Relaxed surfaces of Zn2SnGeP4 (I-4)

Miller indices refer to the conventional cell with roughly a = 5.6 Å, c = 11.2 Å. A slab's termination, or an adsorbate's site, needn't be the most stable one. Unless it was free, the lattice is the bulk crystal's, which may come from another functional.

A (110) slab (3 Ge, 12 P, 3 Sn and 6 Zn atoms), relaxed in r2SCAN with the first 8 atoms held:
24
Lattice="6.7703 0 0 -2.2239 6.3946 0 0 0 24.206" pbc="T T F"
P 1.084 4.011 11.063
Zn 3.385 0 11.155
P 5.611 0.856 11.247
Ge -1.112 3.197 11.155
Zn 0 0 13.116
P 2.258 0.689 13.143
Sn 2.273 3.197 13.116
P 4.637 4.036 13.09
P 1.244 3.992 6.998
P 5.646 0.722 7.05
Zn -0.782 3.021 7.654
Ge 1.436 6.108 7.672
Zn 2.227 3.268 9.085
P 2.364 0.89 9.161
P 4.51 3.889 9.243
Sn -2.202 6.392 9.171
P 5.57 0.868 15.008
Ge 3.393 0.002 15.091
Zn 5.612 3.263 15.169
P 1.103 4.054 15.175
Zn 2.62 3.053 16.619
Sn -1.986 6.079 16.652
P 2.455 0.747 17.081
P 4.671 3.782 17.345

A (100) slab (4 Ge, 16 P, 4 Sn and 8 Zn atoms), relaxed in r2SCAN:
32
Lattice="5.548 0 0 0 11.0358 0 0 0 25.5435" pbc="T T F"
P 5.009 1.092 7.246
P 0.882 10.402 7.187
Sn 2.886 0.187 8.59
Ge 0.424 2.846 8.721
Zn 0.33 8.805 8.822
Zn 2.173 4.736 8.951
P 1.428 6.902 9.79
P 4.163 3.914 9.87
P 4.106 9.58 10.085
P 1.46 1.438 10.245
Sn 5.457 5.498 11.33
Ge 2.72 8.203 11.339
Zn 0.035 10.986 11.356
Zn 2.886 2.748 11.512
P 1.351 9.577 12.699
P 4.329 1.389 12.769
P 1.423 4.059 12.844
P 3.993 6.906 12.775
Zn 5.436 8.265 14.032
Ge 0.054 2.685 14.205
Zn 2.739 5.468 14.187
Sn 2.865 11.016 14.214
P 1.314 6.956 15.298
P 4.216 4.062 15.458
P 4.159 9.432 15.673
P 1.346 1.384 15.753
Zn 0.601 10.254 16.592
Zn 2.444 3.287 16.722
Ge 2.35 8.364 16.823
Sn 5.436 5.705 16.953
P 3.313 6.61 18.297
P 1.892 4.884 18.357

A (101) slab (6 Ge, 24 P, 6 Sn and 12 Zn atoms), relaxed in r2SCAN with the first 22 atoms held:
48
Lattice="6.7703 0 0 -2.2239 10.1219 0 0 0 29.1506" pbc="T T F"
Zn 4.497 1.021 11.58
Zn 0 6.082 11.58
P 2.24 0.565 12.097
P 4.513 5.626 12.097
Zn 1.112 2.542 12.819
Zn 3.385 7.602 12.819
P 5.656 1.929 13.425
P 1.159 6.99 13.425
Sn 4.497 4.062 14.058
Sn 0 9.123 14.058
P 2.133 3.553 14.725
P 4.406 8.614 14.725
Ge 5.609 0.522 15.297
Ge 1.112 5.583 15.297
P 3.413 0.079 15.986
P -1.084 5.14 15.986
Zn 2.224 2.042 16.536
Zn 4.497 7.103 16.536
P -0.034 1.586 17.054
P 2.24 6.647 17.054
Zn 5.609 3.563 17.776
Zn 1.112 8.624 17.776
P 3.494 9.939 7.325
Zn 4.087 1.183 8.216
P 0.698 0.848 8.326
P 3.336 5.812 8.353
Zn -1.167 6.151 8.582
Sn -0.084 3.438 8.832
Sn 2.57 8.145 9.026
P 0.087 7.725 9.715
P 4.452 2.67 9.894
Ge -1.166 9.681 10.329
Ge 3.252 4.611 10.371
P 1.102 4.064 11.018
P 3.486 9.156 11.104
P -1.097 8.058 18.236
P 3.332 2.852 18.406
Sn 2.182 5.011 19.023
Sn 0.161 0.052 19.058
P 2.346 9.658 19.621
P -0.261 4.687 19.81
Ge -1.171 6.839 20.169
Ge 3.522 1.489 20.4
Zn 4.635 3.664 21.004
P 3.5 6.029 20.98
Zn 1.957 7.893 21.09
P 1.5 0.344 21.247
P -0.247 8.33 21.81

A (001) slab (6 Ge, 24 P, 6 Sn and 12 Zn atoms), relaxed in r2SCAN with the first 20 atoms held:
48
Lattice="5.548 0 0 0 11.0961 0 0 0 30.8336" pbc="T T F"
P 1.471 1.433 12.658
P 4.077 4.115 12.658
P 1.471 6.981 12.658
P 4.077 9.663 12.658
Ge 2.774 0 13.976
Zn 0 2.774 13.976
Ge 2.774 5.548 13.976
Zn 0 8.322 13.976
P 4.207 1.303 15.294
P 1.341 4.245 15.294
P 4.207 6.851 15.294
P 1.341 9.793 15.294
Zn 0 0 16.735
Sn 2.774 2.774 16.735
Zn 0 5.548 16.735
Sn 2.774 8.322 16.735
P 1.303 1.341 18.176
P 4.245 4.207 18.176
P 1.303 6.889 18.176
P 4.245 9.755 18.176
P 1.903 2.004 7.066
P 3.587 3.504 7.05
Ge 5.516 2.759 8.376
Ge 4.922 8.909 8.547
Zn 3.021 5.099 8.647
Zn 2.436 0.386 8.656
P 4.118 6.979 9.642
P 1.373 9.608 9.682
P 4.199 1.417 9.814
P 1.282 4.092 9.826
Zn 2.766 2.776 11.184
Sn 5.504 5.604 11.239
Zn 2.753 8.315 11.16
Sn 0.031 11.071 11.254
Ge 0.022 2.81 19.487
Ge 5.514 8.3 19.458
Zn 2.779 11.092 19.505
Zn 2.789 5.519 19.553
P 4.243 1.44 20.772
P 1.346 9.595 20.774
P 1.392 4.066 20.936
P 4.193 6.975 20.883
Zn 2.504 2.3 22.006
Zn 3.097 8.717 22.015
Sn 0.716 6.171 22.223
Sn 0.021 11.073 22.359
P 2.04 0.799 23.71
P 3.542 10.24 23.704

A (121) slab (5 Ge, 20 P, 5 Sn and 10 Zn atoms), relaxed in r2SCAN with the first 15 atoms held:
40
Lattice="6.7703 0 0 0.0493 10.3632 0 0 0 26.1714" pbc="T T F"
P 2.289 8.241 11.007
Ge 3.385 2.228 11.376
P 1.19 1.51 11.769
Sn 2.273 5.93 11.981
P 6.679 5.163 12.323
Zn 1.161 9.631 12.587
P 5.705 8.804 12.826
Zn 6.77 2.97 13.192
P 4.513 2.323 13.428
Ge 5.658 6.672 13.797
P 3.463 5.954 14.19
Sn 4.497 0.011 14.402
P 2.182 9.608 14.744
Zn 3.385 3.713 15.007
P 1.159 2.885 15.246
Sn 4.763 6.544 7.072
P 2.215 6.694 7.384
P 1.014 10.165 7.803
P 6.596 3.791 8.342
Zn 2.993 0.361 8.504
Zn 1.879 4.734 8.619
Ge 1.168 8.068 8.927
P 5.72 7.413 9.29
Sn 0.102 1.603 9.435
P 4.563 0.708 10.052
Zn 5.732 5.136 10.096
P 3.448 4.349 10.376
Zn 4.554 8.788 10.752
Zn 2.355 7.442 15.705
P 0.064 6.779 15.885
Ge 1.114 0.831 16.31
P 5.678 10.312 16.707
Sn 0.144 4.454 16.825
P 4.613 3.621 17.092
Zn 5.232 7.964 17.094
Zn 4.133 1.446 17.671
Ge 3.216 5.083 18.047
P 3.198 7.319 18.019
P 1.963 1.493 18.492
P 1.519 3.67 18.866

A (211) slab (5 Ge, 20 P, 5 Sn and 10 Zn atoms), relaxed in r2SCAN with the first 16 atoms held:
40
Lattice="6.7703 0 0 -0.0493 10.3632 0 0 0 26.0715" pbc="T T F"
P 2.208 9.736 10.779
Zn 0 0 11.064
P 1.034 5.874 11.446
Ge 5.609 6.661 11.669
P 0.091 2.173 11.981
Sn 4.497 2.959 12.274
P 5.562 8.863 12.47
Zn 3.336 9.621 12.88
P 4.482 5.291 13.2
Zn 2.224 5.919 13.485
P 3.308 1.429 13.867
Ge 1.112 2.217 14.09
P 2.315 8.092 14.402
Sn 6.721 8.878 14.695
P 1.065 4.418 14.891
Zn 5.609 5.176 15.3
P 2.026 10.356 7.229
P 1.348 8.234 7.454
Sn 0.18 1.536 7.917
P 0.216 3.936 8.081
Zn 6.002 8.179 8.441
Zn 4.906 4.269 8.971
P 5.382 10.331 9.021
Ge 3.258 0.704 9.237
P 4.642 6.581 9.501
Sn 2.22 7.465 9.761
P 3.285 2.949 9.978
Zn 1.041 3.716 10.399
P 6.723 0.851 15.61
Zn 4.407 1.422 16.015
P 5.398 7.362 16.205
Ge 3.228 8.274 16.599
P 4.607 3.694 16.809
Sn 2.207 4.37 17.188
Zn 1.486 1.001 17.439
P 3.464 10.299 17.638
Zn 0.307 7.206 17.665
P 2.4 6.737 18.218
Ge 5.453 2.822 18.825
P 1.018 2.865 18.815

A (102) slab (6 Ge, 24 P, 6 Sn and 12 Zn atoms), relaxed in r2SCAN with the first 16 atoms held:
48
Lattice="5.548 0 0 0 15.6496 0 0 0 24.2395" pbc="T T F"
P 1.341 5.842 11.052
P 1.471 1.99 11.166
Zn 0 3.87 11.155
Zn 0 7.782 11.155
P 1.303 9.749 11.231
Ge 0 11.695 11.155
P 1.433 13.548 11.17
Sn 0 15.607 11.155
P 4.115 11.7 13.009
Ge 2.774 1.903 13.111
P 4.207 3.757 13.127
Sn 2.774 5.815 13.111
P 4.245 7.848 13.122
Zn 2.774 9.728 13.111
Zn 2.774 13.64 13.111
P 4.077 15.607 13.187
P 1.469 9.781 6.943
P 1.483 1.766 7.064
P 1.643 5.891 7.146
P 1.519 13.725 7.05
Zn 0.368 7.863 7.632
Zn 0.41 11.731 7.616
Sn 0.331 3.863 7.689
Ge 0.382 15.499 7.698
Zn 2.761 1.91 9.148
Sn 2.698 9.768 9.086
Zn 2.746 13.632 9.148
P 4.097 15.617 9.094
Ge 2.781 5.882 9.192
P 4.191 7.721 9.208
P 4.232 11.787 9.204
P 4.026 3.884 9.305
P 1.328 1.94 14.972
P 1.39 13.719 15.044
P 1.433 9.579 15.071
Sn 5.546 11.608 15.093
Zn 0.001 15.633 15.079
Zn 5.468 3.884 15.172
P 1.302 5.811 15.174
Ge 5.501 7.747 15.151
Ge 3.106 13.629 16.518
Zn 3.172 5.852 16.633
Zn 3.137 9.629 16.629
Sn 3.177 1.965 16.654
P 4.398 7.769 17.149
P 4.134 11.72 17.196
P 4.304 15.437 17.196
P 4.365 3.936 17.324

A (103) slab (8 Ge, 32 P, 8 Sn and 16 Zn atoms), relaxed in r2SCAN with the first 22 atoms held:
64
Lattice="5.548 0 0 0 19.9703 0 0 0 26.5435" pbc="T T F"
Zn 2.774 7.623 11.36
Zn 0 17.608 11.36
P 4.115 9.577 11.646
P 1.341 19.562 11.646
Zn 0 1.474 12.127
Zn 2.774 11.46 12.127
P 1.303 3.388 12.587
P 4.077 13.373 12.587
Ge 0 5.311 12.893
Ge 2.774 15.296 12.893
P 1.433 7.126 13.272
P 4.207 17.111 13.272
Sn 0 9.148 13.66
Sn 2.774 19.133 13.66
P 4.245 1.153 14.069
P 1.471 11.138 14.069
Zn 2.774 2.999 14.426
Zn 0 12.984 14.426
P 4.115 4.953 14.712
P 1.341 14.938 14.712
Zn 2.774 6.836 15.193
Zn 0 16.821 15.193
P 3.537 5.824 7.445
P 1.72 0.246 7.79
P 4.363 10.304 7.818
Sn 0.718 17.817 8.042
Sn 3.07 8.175 8.064
P 1.83 4.644 8.24
P 4.245 14.169 8.35
Zn 0.094 1.447 8.712
Zn 3.119 12.146 8.667
Zn 5.52 5.987 8.973
Zn 3.056 15.863 9.333
P 4.134 17.986 9.429
P 1.149 7.976 9.592
Ge 5.538 9.967 9.815
Ge 2.806 19.889 9.833
P 1.4 11.774 10.207
P 4.093 1.822 10.293
Sn 2.677 3.966 10.519
Sn 5.454 13.787 10.488
P 4.306 5.79 11.007
P 1.435 15.752 11.01
P 1.296 18.734 15.568
P 4.073 8.783 15.686
Ge 0.005 0.62 15.931
Ge 2.72 10.698 16.051
P 4.18 12.524 16.339
P 1.502 2.392 16.372
Sn 0.058 4.474 16.765
Sn 2.696 14.479 16.778
P 3.914 16.628 16.977
P 1.423 6.543 17.192
Zn 0.328 8.694 17.215
Zn 2.598 18.562 17.49
Zn 0.332 12.398 17.912
P 4.487 19.949 17.949
Zn 3.231 2.199 17.999
P 1.613 10.439 18.053
Ge 3.408 6.357 18.384
Ge 0.103 16.514 18.387
P 4.161 4.152 18.788
P 1.198 14.488 18.828
P 0.566 18.708 19.01

A (213) slab (10 Ge, 40 P, 10 Sn and 20 Zn atoms), relaxed in r2SCAN with the first 30 atoms held:
80
Lattice="12.4058 0 0 -2.4812 13.3114 0 0 0 24.565" pbc="T T F"
P 8.159 2.623 10.52
P 6.919 9.279 10.52
Zn 0 1.181 10.74
Zn -1.241 7.837 10.74
P 9.308 6.344 10.883
P 8.068 13 10.883
Sn 1.241 4.856 11.254
Sn 0 11.512 11.254
P 11.69 3.312 11.542
P 10.449 9.968 11.542
Ge 3.722 1.875 11.768
Ge 2.481 8.531 11.768
P 1.857 0.489 12.07
P 0.616 7.144 12.07
Zn 4.962 5.55 12.282
Zn 3.722 12.205 12.282
P 3.197 4.011 12.577
P 1.956 10.666 12.577
Zn 7.443 2.569 12.797
Zn 6.203 9.224 12.797
P 5.587 1.076 12.94
P 4.346 7.731 12.94
Sn 8.684 6.243 13.311
Sn 7.443 12.899 13.311
P 6.728 4.7 13.599
P 5.487 11.356 13.599
Ge 11.165 3.262 13.825
Ge 9.925 9.918 13.825
P 9.3 1.876 14.127
P 8.06 8.532 14.127
Sn 9.673 8.848 6.808
Ge -1.113 12.392 7.44
P 10.823 0.14 7.571
P 8.464 6.588 7.558
P 9.969 4.977 7.844
P 9.19 11.436 8.031
Ge -0.478 6.021 8.249
P -0.693 8.262 8.348
P 0.349 0.992 8.377
Zn 1.941 2.725 8.555
P 1.644 5.064 8.702
Zn 1.21 9.474 8.658
Sn 5.193 10.114 8.742
Sn 6.337 3.423 8.77
P 0.695 11.7 8.837
Zn 3.609 6.427 9.161
Zn 2.445 13.226 9.184
P 4.105 2.091 9.441
P 3.146 8.66 9.515
Ge 8.799 0.531 9.686
Ge 7.465 7.122 9.727
P 4.487 12.378 9.902
P 5.639 5.628 9.963
Zn 9.893 4.175 10.225
Zn 8.654 10.814 10.307
Zn 0.165 7.054 14.259
Zn 1.174 0.57 14.439
P 10.695 5.444 14.595
P 9.463 12.084 14.61
Zn 2.289 3.961 14.914
Zn 1.263 10.604 14.888
P -0.627 9.148 15.07
P 0.407 2.581 15.242
P 0.551 12.791 15.232
Sn 4.94 1.058 15.438
Sn 3.659 7.723 15.442
P 1.694 6.191 15.812
Ge 6.089 4.671 15.909
Ge 4.861 11.332 15.907
Zn 8.16 1.895 16.187
P 4.203 3.336 16.19
Zn 6.9 8.565 16.189
Zn 9.344 4.755 16.284
P 3.012 9.976 16.31
Zn 8.1 11.427 16.279
P 6.816 0.114 16.818
P 5.567 6.771 16.787
Sn -0.486 7.212 16.932
P 7.698 3.842 17.411
P 6.468 10.51 17.418

A (114) slab (5 Ge, 20 P, 5 Sn and 10 Zn atoms), relaxed in r2SCAN with the first 12 atoms held:
40
Lattice="7.8461 0 0 3.9231 9.5921 0 0 0 25.5665" pbc="T T F"
P 3.95 0.816 11.55
P 7.82 0.666 11.656
Zn 3.923 3.174 11.653
Sn 7.846 3.174 11.653
P 2.053 3.981 12.847
P 5.793 4.025 12.817
Ge 5.885 6.366 12.782
Zn 9.808 6.366 12.782
P 3.95 7.199 13.807
P 7.82 7.049 13.913
Zn 3.923 9.557 13.91
Sn 7.846 9.557 13.91
Zn 7.88 0.496 8.115
P 2.24 0.773 8.181
P 5.673 0.533 8.264
Zn 5.829 2.783 8.762
Ge 2.06 2.897 8.783
Sn 3.963 6.643 8.886
P 7.878 4.013 9.22
P 3.929 4.036 9.378
Zn 7.936 6.296 9.878
Zn 5.921 9.526 10.538
Ge 9.783 9.53 10.505
P 5.906 7.144 10.552
P 9.904 7.199 10.563
Ge 1.914 3.174 14.98
P 1.872 0.824 15.078
P 5.971 0.857 15.074
Zn 5.899 3.212 15.118
P 7.908 4.05 16.1
P 3.799 3.844 16.247
Zn 7.826 6.53 16.228
Sn 4.028 6.464 16.284
Zn 5.573 9.249 17.128
Ge 10.209 9.42 17.09
P 9.744 7.258 17.453
P 6.023 7.058 17.622
Sn 8.82 2.691 17.999
P 3.44 2.845 18.134
P 7.784 0.514 18.669

A (101) slab (6 Ge, 24 P, 6 Sn and 12 Zn atoms), relaxed in r2SCAN with the first 24 atoms held:
48
Lattice="6.7703 0 0 -2.2239 10.1219 0 0 0 29.6679" pbc="T T F"
P 1.19 4.119 11.546
P 3.463 9.18 11.546
Zn 4.497 1.021 12.097
Zn 0 6.082 12.097
P 2.24 0.565 12.614
P 4.513 5.626 12.614
Zn 1.112 2.542 13.336
Zn 3.385 7.602 13.336
P 5.656 1.929 13.942
P 1.159 6.99 13.942
Sn 4.497 4.062 14.575
Sn 0 9.123 14.575
P 2.133 3.553 15.242
P 4.406 8.614 15.242
Ge 5.609 0.522 15.815
Ge 1.112 5.583 15.815
P 3.413 0.079 16.503
P -1.084 5.14 16.503
Zn 2.224 2.042 17.054
Zn 4.497 7.103 17.054
P -0.034 1.586 17.571
P 2.24 6.647 17.571
Zn 5.609 3.563 18.293
Zn 1.112 8.624 18.293
P 2.098 9.516 7.445
Zn 6.321 0.184 7.898
Zn 3.53 1.167 8.757
P 3.296 5.768 8.847
P 1.18 1.165 9.054
Zn -1.244 6.196 9.082
Sn -0.018 3.529 9.394
Sn 2.39 8.065 9.509
P 4.519 2.592 10.313
P -0.001 7.686 10.296
Ge 3.347 4.553 10.864
Ge -1.142 9.7 10.864
P -1.098 8.002 18.775
P 3.313 2.988 18.978
Sn -2.153 10.106 19.476
Sn 2.043 5.139 19.658
P 2.288 9.611 20.143
Ge 3.072 1.191 20.37
P -0.293 4.591 20.376
Ge -1.289 6.723 20.697
P 3.36 6.125 21.579
Zn 1.866 7.883 21.623
P 1.369 0.253 21.705
P -0.332 8.297 22.297
